Relaxed structures from a DFT study of these cases:
- an O vacancy with added Cl near the interface of amorphous HfO2 on amorphous In2O3
- an O vacancy near the interface of amorphous HfO2 on amorphous In2O3

They can include metastable forms and reference structures, such as a clean host or a free molecule. Learned potentials proposed many of the starting structures, and made any amorphous part.

A periodic cell (ClHf40In52O157, net moment 1 μB), relaxed in r2SCAN:
250
Lattice="11 0 0 0 11 0 0 0 26.2338" pbc="T T T"
O 10.867 9.486 0.003
Hf 7.698 8.138 0.229
O 5.822 9.469 0.238
Hf 5.543 5.501 0.328
O 9.505 7.138 0.261
O 10.979 4.573 0.418
O 3.856 6.471 0.511
In 9.818 0.229 0.638
O 1.053 0.832 0.555
In 1.779 5.708 0.647
O 7.721 0.858 0.731
O 2.711 3.686 0.974
O 2.783 9.697 1.095
In 5.723 0.344 1.388
In 0.758 2.901 1.404
In 4.294 8.302 1.43
O 3.778 1.282 1.581
O 6.465 7.185 1.622
O 8.659 9.332 1.663
O 9.894 1.984 1.881
In 10.723 8.341 1.912
In 7.927 2.888 2.046
O 5.565 4.612 2.091
O 1.529 7.295 2.099
In 2.124 0.157 2.453
O 6.104 2.023 2.622
In 4.189 3.069 2.701
O 1.036 4.785 2.879
O 8.264 4.778 2.936
O 0.19 10.204 3.06
O 5.619 10.163 3.207
O 1.371 1.964 3.272
In 7.489 9.199 3.347
In 6.5 5.938 3.44
O 4.259 7.492 3.394
In 10.151 5.33 3.592
O 10.052 7.455 3.739
In 2.363 6.45 3.809
In 10.28 1.425 3.912
O 8.248 2.038 4.085
O 3.51 4.506 4.176
O 7.172 7.574 4.489
O 2.684 10.559 4.485
In 6.348 0.962 4.563
O 4.359 1.988 4.642
O 10.443 3.426 4.736
In 1.585 3.604 4.655
In 4.237 9.04 4.847
O 7.92 10.467 4.921
In 0.8 9.589 5.035
O 2.248 8.05 5.299
O 6.432 4.99 5.39
In 8.318 3.573 5.552
O 1.302 5.582 5.573
In 8.976 7.518 5.636
O 10.727 0.473 5.692
O 9.244 5.486 5.66
In 4.809 3.701 5.816
In 3.216 0.854 6.131
O 5.11 10.666 6.15
O 6.701 2.38 6.228
O 1.852 2.549 6.438
O 10.383 8.885 6.475
O 4.634 7.885 6.625
In 9.012 10.541 6.661
In 10.79 4.944 6.999
In 2.653 6.721 7.006
In 6.046 6.318 7.114
O 7.599 7.883 7.172
O 4.205 5.172 7.255
O 9.668 3.104 7.421
In 0.355 1.575 7.536
O 4.23 2.306 7.464
O 1.901 10.87 7.612
In 5.747 9.314 7.841
In 6.028 1.349 7.881
O 1.588 5.006 8.148
O 7.429 10.746 8.076
O 10.109 6.445 8.303
O 10.154 0.091 8.402
In 2.983 3.583 8.528
O 7.311 5.131 8.573
O 1.73 7.678 8.603
In 0.408 9.26 8.573
O 4.74 10.925 9.021
In 8.293 7.15 9.063
O 5.96 7.623 9.083
In 8.739 3.495 9.329
O 1.542 2.131 9.387
In 2.694 0.3 9.605
O 6.66 2.365 9.61
In 0.717 6.061 9.718
O 9.586 8.835 9.683
O 10.473 4.362 10.021
In 8.663 10.804 9.973
In 6.06 4.463 10.144
O 4.074 4.09 10.198
O 1.386 9.941 10.467
O 9.366 1.807 10.636
In 5.622 0.819 10.856
O 6.734 10.018 10.872
In 0.393 2.859 11.096
In 5.717 7.973 11.105
O 7.921 7.274 11.172
O 7.856 4.276 11.286
O 3.616 7.388 11.293
O 3.638 0.985 11.4
O 1.672 4.729 11.536
O 0.476 7.155 11.48
O 5.73 5.847 11.739
In 9.696 8.254 11.783
In 3.657 5.329 11.924
In 2.055 8.572 11.882
O 9.107 10.275 12.031
In 8.324 2.615 12.404
O 6.757 1.24 12.518
O 0.989 1.572 12.79
In 7.654 5.842 12.761
O 10.259 3.673 12.885
In 0.214 5.511 12.94
In 3.089 2.097 13.066
O 5.899 8.674 13.105
O 4.465 3.592 13.157
In 7.235 10.294 13.17
O 9.471 6.829 13.414
O 0.334 9.072 13.382
In 10.453 10.963 13.402
O 3.213 8.896 13.661
O 9.291 1.611 14.024
O 3.929 5.972 14.132
O 7.272 3.7 14.182
O 1.605 3.946 14.24
O 6.475 6.24 14.517
Hf 4.771 7.846 14.536
Hf 0.184 2.643 14.608
O 8.82 9.459 14.615
O 3.648 0.86 14.679
Hf 5.358 4.387 14.784
O 0.735 6.44 14.75
In 2.185 10.258 14.8
O 6.917 0.475 15.13
Hf 10.454 8.057 15.135
O 0.536 0.492 15.172
Hf 2.373 5.505 15.543
Hf 8.019 2.302 15.582
O 9.749 3.672 15.665
O 6.344 8.514 15.731
O 1.216 8.749 15.873
O 3.599 3.868 15.964
Hf 5.028 0.948 16.208
O 5.953 2.752 16.226
O 9.176 6.561 16.212
O 3.291 7.123 16.367
Hf 7.176 6.896 16.479
Cl 4.067 9.624 16.459
Hf 8.064 10.149 16.451
O 9.159 0.891 16.582
O 0.925 2.416 16.603
O 5.731 5.422 16.707
O 9.998 9.382 16.879
Hf 9.431 4.782 17.285
Hf 0.111 0.734 17.406
O 1.614 5.029 17.352
O 8.059 3.305 17.461
O 6.302 10.91 17.479
O 3.668 1.235 17.639
Hf 2.148 8.283 17.605
Hf 2.554 3.152 17.669
O 7.779 8.426 17.773
Hf 6.27 4.076 18.029
O 1.46 10.32 17.967
O 0.427 7.376 18.162
O 7.671 5.678 18.27
O 4.415 3.507 18.559
O 10.553 4.413 18.834
Hf 9.816 8.663 18.818
O 8.463 10.418 18.804
O 1.5 1.68 18.949
O 10.096 1.522 19.052
Hf 6.534 9.742 19.102
O 2.969 6.5 19.324
O 3.122 9.075 19.294
Hf 2.896 0.155 19.386
Hf 1.1 5.79 19.433
O 5.798 7.894 19.384
O 2.132 3.924 19.646
O 9.028 7.231 19.934
O 4.948 10.767 19.887
Hf 0.229 2.895 20.15
O 6.141 4.491 20.095
Hf 7.125 6.441 20.247
O 10.452 9.879 20.276
Hf 8.929 0.597 20.439
Hf 4.104 3.624 20.54
Hf 3.978 7.654 20.508
O 7.194 1.797 20.589
O 0.505 7.388 20.704
O 3.633 1.693 20.807
O 7.173 10.229 21.038
O 0.259 4.883 21.209
O 1.893 10.754 21.216
O 9.572 2.476 21.341
O 8.422 5.141 21.286
O 5.45 6.657 21.502
Hf 5.626 0.762 21.557
Hf 0.829 9.089 21.746
Hf 7.449 3.489 21.829
O 3.21 4.755 21.928
Hf 9.877 6.527 21.875
O 1.079 2.456 21.998
O 7.779 7.588 22.01
O 5.374 2.835 22.144
O 2.77 8.038 22.056
O 9.308 0.116 22.385
O 9.997 8.518 22.656
O 4.24 10.902 22.717
Hf 2.466 1.052 22.823
Hf 8.03 9.554 22.894
Hf 1.312 4.428 23.034
O 6.446 4.785 23.174
O 0.624 6.432 23.235
Hf 10.22 1.775 23.299
Hf 6.478 6.8 23.401
O 6.766 0.313 23.489
O 8.2 2.759 23.503
Hf 4.427 4.41 23.609
O 6.141 8.831 23.626
O 0.805 0.582 23.827
O 2.987 2.83 23.782
O 1.145 9.02 23.829
O 9.181 6.272 23.9
O 10.747 3.647 24.012
O 4.56 6.441 23.98
Hf 2.61 7.3 24.035
O 2.514 5.216 24.479
Hf 5.018 10.294 24.541
Hf 10.462 7.862 24.704
O 8.557 9.002 24.8
O 3.137 0.444 24.853
O 3.508 8.92 24.909
O 9.354 1.107 25.02
Hf 7.43 1.773 25.113
In 9.395 4.762 25.352
O 6.888 6.543 25.418
O 4.984 3.888 25.49
O 5.484 1.127 25.569
O 1.26 7.336 25.62
Hf 1.77 10.11 25.556
In 3.551 2.252 25.871
O 7.842 3.579 26.171

A periodic cell (ClHf40In52O157, charge +2, net moment 1 μB), relaxed in r2SCAN:
250
Lattice="11 0 0 0 11 0 0 0 26.2338" pbc="T T T"
O 10.878 9.505 0.023
Hf 7.709 8.166 0.24
Hf 5.543 5.517 0.335
O 9.516 7.167 0.283
O 5.841 9.486 0.25
O 10.981 4.585 0.434
O 3.861 6.491 0.548
In 9.824 0.247 0.64
O 1.067 0.842 0.57
O 7.729 0.888 0.741
In 1.782 5.72 0.661
O 2.722 3.702 0.995
O 2.802 9.694 1.131
In 5.732 0.359 1.392
In 0.769 2.913 1.408
In 4.333 8.32 1.457
O 3.785 1.29 1.589
O 6.485 7.225 1.666
O 8.666 9.362 1.675
O 9.91 2 1.885
In 10.713 8.353 1.925
In 7.933 2.877 2.049
O 5.575 4.629 2.1
O 1.507 7.296 2.125
In 2.137 0.166 2.468
O 6.104 2.032 2.643
In 4.193 3.081 2.699
O 1.025 4.784 2.893
O 8.23 4.711 3.104
O 0.199 10.209 3.073
O 5.611 10.146 3.196
O 1.377 1.969 3.286
In 7.479 9.163 3.335
O 4.268 7.479 3.418
In 6.451 5.962 3.471
In 10.154 5.35 3.612
O 10.004 7.466 3.749
In 2.365 6.451 3.817
In 10.299 1.43 3.91
O 8.264 1.978 4.077
O 3.509 4.513 4.176
O 7.145 7.583 4.537
O 2.686 10.546 4.492
In 6.342 0.938 4.554
O 4.337 1.988 4.634
In 1.59 3.606 4.659
O 10.443 3.435 4.765
In 4.244 9.039 4.86
O 7.906 10.428 4.91
In 0.8 9.579 5.032
O 2.239 8.046 5.315
In 8.271 3.61 5.435
O 6.393 5.017 5.415
O 1.297 5.581 5.575
O 10.742 0.466 5.684
O 9.227 5.49 5.687
In 8.944 7.516 5.666
In 4.798 3.695 5.807
In 3.213 0.851 6.118
O 5.117 10.678 6.135
O 6.689 2.402 6.184
O 1.846 2.551 6.452
O 10.368 8.88 6.471
O 4.628 7.893 6.62
In 9.019 10.567 6.622
In 10.776 4.885 6.979
In 2.635 6.717 7.014
In 5.999 6.308 7.149
O 7.57 7.851 7.245
O 4.169 5.156 7.252
O 9.667 3.054 7.424
In 0.344 1.556 7.531
O 4.228 2.298 7.454
O 1.89 10.852 7.583
In 6.024 1.327 7.82
In 5.769 9.292 7.87
O 7.434 10.755 7.994
O 1.562 4.989 8.141
O 10.166 6.463 8.243
O 10.155 0.051 8.388
In 2.955 3.563 8.489
In 0.389 9.207 8.548
O 7.307 5.112 8.581
O 1.776 7.669 8.663
O 4.712 10.903 8.95
In 8.362 7.069 9.042
O 5.746 7.546 9.072
In 8.706 3.405 9.306
O 1.527 2.117 9.378
In 2.678 0.281 9.554
O 6.66 2.312 9.57
In 0.698 6.025 9.716
O 9.604 8.791 9.701
In 8.679 10.75 9.949
O 10.4 4.358 9.997
In 6.029 4.414 10.113
O 4.041 4.08 10.168
O 1.329 9.963 10.432
O 9.376 1.745 10.641
O 6.787 9.913 10.57
In 5.654 0.66 10.784
In 0.372 2.881 11.073
O 7.927 7.197 11.117
In 5.829 7.948 11.064
O 3.673 0.89 11.323
O 7.802 4.152 11.261
O 1.637 4.726 11.488
O 0.438 7.133 11.458
O 5.707 5.836 11.7
In 9.643 8.242 11.809
In 1.877 8.639 11.902
In 3.641 5.199 11.953
O 3.574 7.391 11.986
O 9.007 10.266 12.087
In 8.271 2.49 12.392
O 6.708 1.096 12.484
In 7.71 5.72 12.663
O 1.027 1.589 12.755
O 10.225 3.657 12.858
O 5.71 8.867 12.925
In 3.168 1.94 13.001
In 0.21 5.507 12.954
O 4.464 3.497 13.116
In 10.536 0.007 13.277
O 0.117 9.019 13.326
In 7.22 10.255 13.341
O 9.443 6.761 13.387
O 2.941 9.328 13.589
O 9.293 1.568 14.021
Hf 4.252 7.864 14.029
O 7.228 3.499 14.13
O 3.936 5.815 14.119
O 1.542 4.017 14.211
O 6.741 5.918 14.504
Hf 0.15 2.682 14.582
O 3.713 0.96 14.767
Hf 5.345 4.286 14.787
O 0.711 6.456 14.784
O 8.652 9.311 14.754
In 2.22 10.514 15.069
O 6.96 0.437 15.21
O 0.479 0.591 15.151
O 5.897 7.84 15.201
Hf 10.377 8.027 15.151
Hf 2.361 5.448 15.53
Hf 8.047 2.31 15.613
O 9.725 3.689 15.664
O 1.125 8.901 15.794
O 3.591 3.798 15.952
O 3.146 7.249 16.053
O 9.141 6.547 16.235
Hf 5.097 0.973 16.319
O 5.991 2.768 16.251
Hf 7.098 6.847 16.419
Cl 4.36 9.559 16.393
O 9.258 0.94 16.636
O 0.963 2.511 16.594
Hf 8.183 10.219 16.574
O 5.676 5.38 16.693
O 9.906 9.13 16.985
Hf 9.409 4.814 17.309
O 1.791 5.079 17.418
Hf 2.173 8.379 17.42
O 7.16 8.607 17.362
Hf 0.164 0.889 17.453
O 8.07 3.32 17.493
O 6.434 0.167 17.64
O 3.659 1.188 17.672
Hf 2.608 3.152 17.703
O 1.491 10.387 17.848
Hf 6.283 4.095 18.053
O 0.619 7.372 18.124
O 7.635 5.721 18.257
O 4.455 3.467 18.573
O 10.627 4.476 18.797
O 8.547 10.22 18.838
O 1.497 1.689 18.973
Hf 10.125 8.66 19.002
O 10.076 1.58 19.066
Hf 6.534 9.749 19.089
O 3.075 9.036 19.205
Hf 2.909 0.133 19.41
Hf 1.23 5.807 19.428
O 5.824 7.909 19.437
O 3.142 6.355 19.541
O 2.159 3.903 19.672
O 8.934 7.383 19.837
O 4.919 10.677 19.943
O 6.145 4.528 20.12
Hf 0.229 2.95 20.17
Hf 7.108 6.477 20.285
Hf 8.932 0.597 20.443
O 10.584 10.033 20.36
Hf 4.019 7.73 20.541
O 7.208 1.817 20.596
Hf 4.13 3.66 20.558
O 0.417 7.516 20.599
O 3.688 1.703 20.785
O 7.195 10.253 21.03
O 0.302 4.948 21.191
O 8.472 5.174 21.249
O 1.978 10.753 21.246
O 9.579 2.507 21.354
Hf 5.638 0.781 21.562
O 5.454 6.71 21.559
Hf 7.48 3.519 21.827
Hf 0.884 9.131 21.823
Hf 9.887 6.569 21.891
O 1.102 2.492 21.997
O 3.222 4.74 21.975
O 7.815 7.585 22.035
O 2.756 8.062 22.074
O 5.396 2.859 22.16
O 9.284 0.162 22.389
O 10.012 8.56 22.67
O 4.26 10.943 22.744
Hf 2.487 1.087 22.844
Hf 8.034 9.585 22.905
Hf 1.334 4.463 23.034
O 6.476 4.82 23.166
O 0.656 6.491 23.187
Hf 10.232 1.802 23.303
Hf 6.487 6.828 23.435
O 6.779 0.338 23.498
O 8.212 2.803 23.519
Hf 4.454 4.42 23.625
O 6.151 8.859 23.627
O 0.809 0.591 23.793
O 3.009 2.845 23.817
O 9.228 6.29 23.911
O 1.163 9.041 23.88
O 10.766 3.674 24.01
O 4.579 6.445 24.034
Hf 2.626 7.314 24.065
O 2.512 5.237 24.499
Hf 5.027 10.317 24.554
Hf 10.469 7.894 24.728
O 8.565 9.024 24.812
O 3.136 0.456 24.874
O 3.528 8.932 24.933
O 9.364 1.132 25.025
Hf 7.438 1.797 25.114
In 9.41 4.76 25.35
O 6.906 6.56 25.45
O 5.003 3.899 25.509
O 5.493 1.145 25.579
O 1.26 7.335 25.631
Hf 1.795 10.12 25.601
In 3.561 2.268 25.885
O 7.857 3.601 26.195

A periodic cell (ClHf40In52O157, charge +3), relaxed in r2SCAN:
250
Lattice="11 0 0 0 11 0 0 0 26.2338" pbc="T T T"
O 10.896 9.514 0.019
O 9.56 7.186 0.317
Hf 7.743 8.161 0.258
O 5.868 9.463 0.252
O 0.091 4.58 0.413
Hf 5.655 5.461 0.366
O 3.97 6.445 0.525
In 9.854 0.273 0.631
O 1.092 0.819 0.599
In 1.881 5.727 0.576
O 7.747 0.919 0.735
O 2.787 3.698 1
O 2.846 9.661 1.124
In 5.765 0.335 1.404
In 0.829 2.923 1.451
In 4.372 8.279 1.454
O 3.816 1.268 1.591
O 6.561 7.159 1.66
O 8.679 9.377 1.685
O 9.947 2.016 1.889
In 10.746 8.331 1.941
In 7.954 2.853 2.078
O 5.626 4.579 2.131
O 1.546 7.248 2.086
In 2.168 0.139 2.471
O 6.127 1.995 2.669
In 4.22 3.048 2.724
O 1.046 4.746 2.92
O 8.275 4.691 3.105
O 0.234 10.177 3.077
O 5.642 10.114 3.205
O 1.419 1.944 3.307
O 4.299 7.449 3.41
In 7.52 9.15 3.362
In 6.505 5.925 3.491
In 10.186 5.333 3.646
In 2.387 6.414 3.8
O 10.043 7.455 3.77
In 10.334 1.414 3.915
O 8.293 1.941 4.092
O 3.534 4.486 4.194
O 7.177 7.558 4.544
O 2.707 10.522 4.501
In 6.36 0.912 4.575
O 4.362 1.959 4.659
In 1.611 3.587 4.686
O 10.465 3.405 4.786
In 4.255 9.009 4.854
In 0.815 9.553 5.043
O 7.897 10.397 4.961
O 2.257 8.015 5.296
O 6.422 4.979 5.43
In 8.311 3.564 5.468
O 1.303 5.565 5.583
O 10.755 0.441 5.692
O 9.242 5.468 5.697
In 8.967 7.495 5.693
In 4.821 3.668 5.828
In 3.224 0.827 6.133
O 6.716 2.362 6.21
O 5.122 10.644 6.162
O 1.865 2.534 6.473
O 10.38 8.867 6.49
O 4.628 7.861 6.63
In 9.027 10.552 6.651
In 10.785 4.881 7.003
In 2.637 6.697 7.013
In 6.012 6.291 7.135
O 7.559 7.838 7.245
O 4.187 5.138 7.267
O 9.661 3.046 7.419
In 0.356 1.541 7.535
O 4.24 2.278 7.475
O 1.906 10.836 7.598
In 6.033 1.307 7.849
In 5.749 9.277 7.858
O 7.437 10.722 8.06
O 1.572 4.983 8.153
O 10.145 6.464 8.256
O 10.164 0.046 8.399
In 2.967 3.554 8.501
O 7.29 5.124 8.591
In 0.381 9.193 8.563
O 1.771 7.658 8.659
O 4.739 10.888 9.001
In 8.335 7.08 9.061
O 5.788 7.592 9.134
In 8.693 3.427 9.288
O 1.54 2.106 9.381
In 2.687 0.262 9.569
O 6.639 2.336 9.587
In 0.696 6.03 9.72
O 9.566 8.796 9.708
O 10.405 4.35 9.975
In 8.675 10.765 9.958
In 6.013 4.458 10.13
O 4.034 4.102 10.194
O 1.32 9.954 10.437
O 9.358 1.768 10.606
In 5.639 0.74 10.822
O 6.785 9.978 10.8
In 0.382 2.881 11.054
In 5.843 7.991 11.134
O 7.791 4.189 11.248
O 7.898 7.193 11.153
O 3.654 0.9 11.347
O 1.617 4.746 11.486
O 0.386 7.136 11.461
O 5.677 5.861 11.774
In 9.597 8.25 11.817
In 3.611 5.178 11.995
In 1.807 8.666 11.954
O 3.49 7.394 12.079
O 9.039 10.313 12.067
In 8.291 2.523 12.34
O 6.679 1.207 12.542
O 0.997 1.593 12.744
In 7.674 5.694 12.717
O 10.214 3.668 12.831
In 0.171 5.519 12.938
O 5.668 8.88 13.046
In 3.137 1.891 13.055
O 4.427 3.467 13.169
In 10.52 0 13.312
O 0.056 8.988 13.323
In 7.211 10.311 13.268
O 9.371 6.758 13.422
O 2.858 9.379 13.647
O 9.249 1.613 13.99
Hf 4.157 7.886 14.022
O 7.226 3.765 14.144
O 3.891 5.802 14.148
O 1.543 4.001 14.19
Hf 0.134 2.689 14.555
O 6.595 6.1 14.608
O 8.658 9.418 14.708
O 3.68 0.964 14.847
Hf 5.247 4.285 14.839
O 0.623 6.413 14.799
O 5.982 7.366 15.05
O 0.444 0.616 15.128
Hf 10.303 8.033 15.133
O 6.95 0.501 15.225
In 2.192 10.528 15.23
Hf 8.02 2.395 15.538
Hf 2.286 5.439 15.531
O 9.731 3.742 15.616
O 1.058 8.827 15.75
O 3.552 3.812 15.982
O 3.097 7.229 16.047
O 5.971 2.757 16.231
O 9.064 6.57 16.305
Cl 4.449 9.458 16.283
Hf 5.121 0.926 16.354
Hf 8.182 10.341 16.544
O 9.259 1.055 16.579
O 0.949 2.527 16.597
Hf 7.092 6.852 16.699
O 5.679 5.339 16.776
O 9.884 9.197 16.955
O 7.103 8.726 17.173
Hf 9.438 4.79 17.3
Hf 0.14 0.917 17.424
O 8.083 3.313 17.443
O 1.727 5.069 17.421
Hf 2.072 8.334 17.391
O 1.612 10.489 17.544
O 6.367 0.105 17.733
O 3.7 1.178 17.72
Hf 2.602 3.155 17.72
Hf 6.303 4.047 18.089
O 0.49 7.362 18.098
O 7.697 5.641 18.337
O 4.457 3.46 18.569
O 8.566 10.377 18.734
O 10.61 4.471 18.83
O 1.497 1.663 18.987
Hf 9.986 8.679 18.951
O 10.079 1.631 19.054
O 5.709 7.706 19.102
Hf 6.636 9.56 19.081
O 2.752 9.113 19.199
Hf 2.903 0.143 19.383
Hf 1.198 5.825 19.427
O 3.017 6.578 19.405
O 8.276 7.936 19.525
O 2.183 3.916 19.669
O 4.873 10.222 20.073
Hf 0.244 2.956 20.184
O 6.109 4.523 20.155
O 10.608 10.031 20.249
Hf 7.046 6.519 20.334
Hf 8.93 0.632 20.401
Hf 4.018 7.954 20.379
O 0.08 7.44 20.539
O 7.193 1.813 20.571
Hf 4.176 3.581 20.561
O 3.856 1.584 20.656
O 7.261 10.234 21.01
O 8.527 5.197 21.135
O 0.35 4.908 21.233
O 1.942 10.786 21.28
O 9.575 2.526 21.355
O 5.451 7.014 21.499
Hf 5.679 0.671 21.553
Hf 0.861 9.108 21.747
Hf 7.494 3.531 21.78
O 3.273 4.713 21.945
O 2.68 8.047 21.936
O 1.139 2.46 21.994
Hf 9.928 6.445 22.049
O 7.907 7.5 22.059
O 5.415 2.822 22.183
O 9.353 0.149 22.346
O 10.04 8.532 22.698
O 4.266 10.966 22.767
Hf 2.459 1.046 22.898
Hf 8.112 9.586 22.896
Hf 1.404 4.408 23.045
O 6.465 4.921 22.993
O 0.74 6.476 23.164
Hf 10.226 1.812 23.308
Hf 6.435 6.906 23.43
O 6.81 0.366 23.457
O 8.194 2.863 23.514
Hf 4.494 4.413 23.597
O 6.203 8.919 23.584
O 3.017 2.847 23.811
O 1.192 9.09 23.813
O 0.798 0.646 23.886
O 4.55 6.465 23.913
O 10.782 3.685 23.986
O 9.338 6.27 24.02
Hf 2.632 7.332 23.965
O 2.552 5.244 24.505
Hf 5.049 10.323 24.556
Hf 10.508 7.941 24.759
O 8.588 9.03 24.817
O 3.151 0.449 24.905
O 3.563 8.929 24.866
O 9.343 1.154 25.012
Hf 7.429 1.837 25.109
In 9.473 4.733 25.416
O 6.904 6.588 25.409
O 5.089 3.887 25.462
O 5.516 1.133 25.58
O 1.336 7.405 25.597
Hf 1.826 10.086 25.614
In 3.601 2.268 25.889
O 7.859 3.643 26.223

A periodic cell (ClHf40In52O157, charge +1), relaxed in r2SCAN:
250
Lattice="11 0 0 0 11 0 0 0 26.2338" pbc="T T T"
O 10.882 9.52 0.026
Hf 7.707 8.196 0.222
O 5.854 9.516 0.236
Hf 5.505 5.553 0.307
O 9.512 7.178 0.265
O 10.978 4.604 0.429
In 9.828 0.266 0.625
O 1.073 0.854 0.575
O 3.839 6.542 0.57
O 7.731 0.908 0.738
In 1.768 5.749 0.686
O 2.719 3.724 0.994
O 2.814 9.704 1.139
In 5.737 0.386 1.383
In 0.769 2.93 1.408
In 4.369 8.359 1.501
O 3.786 1.311 1.584
O 6.481 7.286 1.683
O 8.675 9.378 1.662
O 9.914 2.013 1.878
In 10.705 8.376 1.932
In 7.939 2.896 2.038
O 5.569 4.668 2.075
O 1.49 7.315 2.156
In 2.147 0.178 2.473
O 6.105 2.059 2.637
In 4.195 3.111 2.684
O 1.022 4.792 2.887
O 8.226 4.726 3.106
O 0.213 10.216 3.088
O 5.615 10.143 3.162
O 1.377 1.978 3.286
In 7.483 9.155 3.319
In 6.444 5.986 3.465
O 4.28 7.497 3.454
In 10.156 5.36 3.617
O 9.961 7.468 3.732
In 2.376 6.471 3.835
In 10.299 1.432 3.903
O 8.268 1.991 4.064
O 3.505 4.544 4.164
In 6.346 0.948 4.541
O 2.708 10.546 4.49
O 4.317 2.024 4.607
O 7.131 7.601 4.558
In 1.593 3.616 4.657
O 10.443 3.443 4.755
In 4.286 9.056 4.91
O 7.942 10.441 4.865
In 0.833 9.596 5.052
O 2.266 8.054 5.346
In 8.27 3.623 5.424
O 6.394 5.038 5.404
O 1.288 5.588 5.574
O 10.76 0.474 5.678
O 9.233 5.494 5.702
In 8.939 7.52 5.67
In 4.801 3.711 5.791
In 3.229 0.866 6.107
O 5.15 10.749 6.093
O 6.684 2.429 6.161
O 1.844 2.557 6.452
O 10.382 8.871 6.456
In 9.043 10.567 6.591
O 4.673 7.957 6.678
In 10.784 4.868 6.991
In 2.646 6.72 7.031
In 6.002 6.308 7.149
O 4.166 5.171 7.224
O 7.598 7.836 7.287
O 4.239 2.319 7.432
O 9.684 3.025 7.417
In 0.355 1.537 7.538
O 1.897 10.848 7.56
In 6.02 1.312 7.776
O 7.47 10.788 7.934
In 5.866 9.258 8.025
O 1.577 4.982 8.141
O 10.204 6.451 8.256
O 10.178 0.011 8.386
In 2.952 3.543 8.484
O 7.335 5.043 8.569
In 0.387 9.167 8.561
O 1.793 7.654 8.679
O 4.681 10.9 8.893
In 8.387 6.991 9.058
O 5.73 7.389 9.064
In 8.714 3.345 9.305
O 1.534 2.092 9.386
In 2.663 0.247 9.55
O 6.66 2.246 9.559
In 0.724 5.994 9.74
O 9.616 8.748 9.709
In 8.687 10.699 9.935
O 10.415 4.315 9.969
In 6.041 4.348 10.1
O 4.043 4.052 10.154
O 6.742 9.767 10.267
O 1.344 9.918 10.449
O 9.383 1.686 10.643
In 5.659 0.527 10.737
In 5.811 7.819 11.041
In 0.372 2.861 11.092
O 7.949 7.127 11.118
O 3.689 0.79 11.327
O 7.815 4.078 11.256
O 1.639 4.704 11.487
O 0.472 7.115 11.478
O 5.726 5.741 11.703
In 9.662 8.204 11.815
In 3.646 5.173 11.948
O 3.629 7.368 11.93
In 1.932 8.613 11.938
O 8.963 10.201 12.087
O 6.728 0.938 12.414
In 8.24 2.397 12.385
In 7.747 5.648 12.668
O 1.041 1.575 12.766
O 5.742 8.853 12.808
O 10.218 3.644 12.854
In 3.196 1.858 12.997
In 0.226 5.489 12.982
O 4.428 3.461 13.106
O 0.154 9.014 13.331
In 10.512 10.972 13.296
O 9.462 6.749 13.393
In 7.206 10.174 13.44
O 3.018 9.259 13.653
O 9.306 1.539 14.022
O 7.173 3.299 14.086
O 3.963 5.808 14.113
Hf 4.385 7.837 14.063
O 1.51 4.04 14.235
O 6.767 5.795 14.469
Hf 0.142 2.675 14.588
O 3.748 0.897 14.783
Hf 5.378 4.255 14.751
O 0.731 6.467 14.8
O 8.703 9.319 14.773
In 2.243 10.464 15.095
O 6.949 0.416 15.231
O 0.51 0.572 15.157
Hf 10.392 8.017 15.177
O 5.938 8.172 15.199
Hf 2.395 5.466 15.534
Hf 8.041 2.301 15.631
O 9.694 3.701 15.651
O 1.142 8.874 15.828
O 3.573 3.788 15.941
O 3.196 7.261 16.082
O 9.106 6.601 16.209
Hf 7.001 6.918 16.244
O 5.976 2.784 16.273
Hf 5.095 0.979 16.359
O 9.258 0.936 16.639
O 0.933 2.514 16.6
O 5.63 5.439 16.638
Hf 8.181 10.206 16.601
Cl 4.29 9.628 16.721
O 9.94 9.181 17.008
Hf 9.361 4.87 17.285
O 1.792 5.105 17.415
O 7.215 8.595 17.427
Hf 0.156 0.875 17.452
O 8.04 3.363 17.484
Hf 2.178 8.359 17.456
O 6.473 0.211 17.664
O 3.658 1.275 17.702
Hf 2.59 3.165 17.691
O 1.502 10.391 17.856
Hf 6.252 4.166 18.016
O 0.584 7.367 18.127
O 7.594 5.768 18.229
O 4.419 3.571 18.563
O 10.591 4.497 18.774
O 8.545 10.227 18.865
O 1.47 1.687 18.979
Hf 10.114 8.669 19.008
O 10.055 1.586 19.062
Hf 6.521 9.752 19.08
O 2.959 9.016 19.327
Hf 2.884 0.135 19.407
Hf 1.201 5.81 19.42
O 3.126 6.343 19.542
O 5.781 7.927 19.47
O 2.123 3.906 19.672
O 8.954 7.36 19.855
O 4.893 10.691 19.918
O 6.144 4.541 20.106
Hf 0.203 2.963 20.152
Hf 7.099 6.487 20.246
Hf 8.911 0.616 20.438
O 10.593 10.039 20.359
Hf 4.108 3.69 20.544
O 7.193 1.829 20.598
O 0.423 7.521 20.609
Hf 3.998 7.705 20.567
O 3.68 1.727 20.768
O 7.164 10.271 21.029
O 0.275 4.966 21.188
O 9.559 2.533 21.345
O 8.438 5.199 21.266
O 1.969 10.785 21.264
Hf 5.607 0.799 21.53
O 5.457 6.68 21.576
Hf 7.46 3.534 21.82
Hf 0.892 9.14 21.813
Hf 9.867 6.594 21.876
O 1.078 2.511 21.997
O 3.203 4.763 21.974
O 7.802 7.628 22.015
O 5.376 2.886 22.145
O 2.755 8.05 22.112
O 9.275 0.18 22.379
O 10.013 8.582 22.664
O 4.254 10.967 22.742
Hf 2.47 1.107 22.848
Hf 8.02 9.604 22.897
Hf 1.312 4.488 23.032
O 6.476 4.81 23.203
O 0.615 6.5 23.214
Hf 10.22 1.825 23.29
Hf 6.519 6.821 23.424
O 6.774 0.342 23.504
O 8.201 2.8 23.504
Hf 4.445 4.436 23.616
O 6.153 8.855 23.641
O 0.798 0.618 23.803
O 2.999 2.864 23.817
O 9.169 6.323 23.897
O 1.163 9.058 23.882
O 10.743 3.699 24.007
O 4.601 6.45 24.074
Hf 2.636 7.328 24.09
O 2.505 5.256 24.492
Hf 5.033 10.334 24.546
Hf 10.468 7.913 24.716
O 8.574 9.055 24.807
O 3.132 0.469 24.875
O 3.534 8.951 24.936
O 9.362 1.147 25.017
Hf 7.438 1.811 25.105
In 9.401 4.803 25.351
O 4.981 3.919 25.511
O 6.904 6.58 25.465
O 5.49 1.17 25.574
O 1.259 7.36 25.643
Hf 1.803 10.126 25.608
In 3.553 2.283 25.88
O 7.866 3.612 26.186
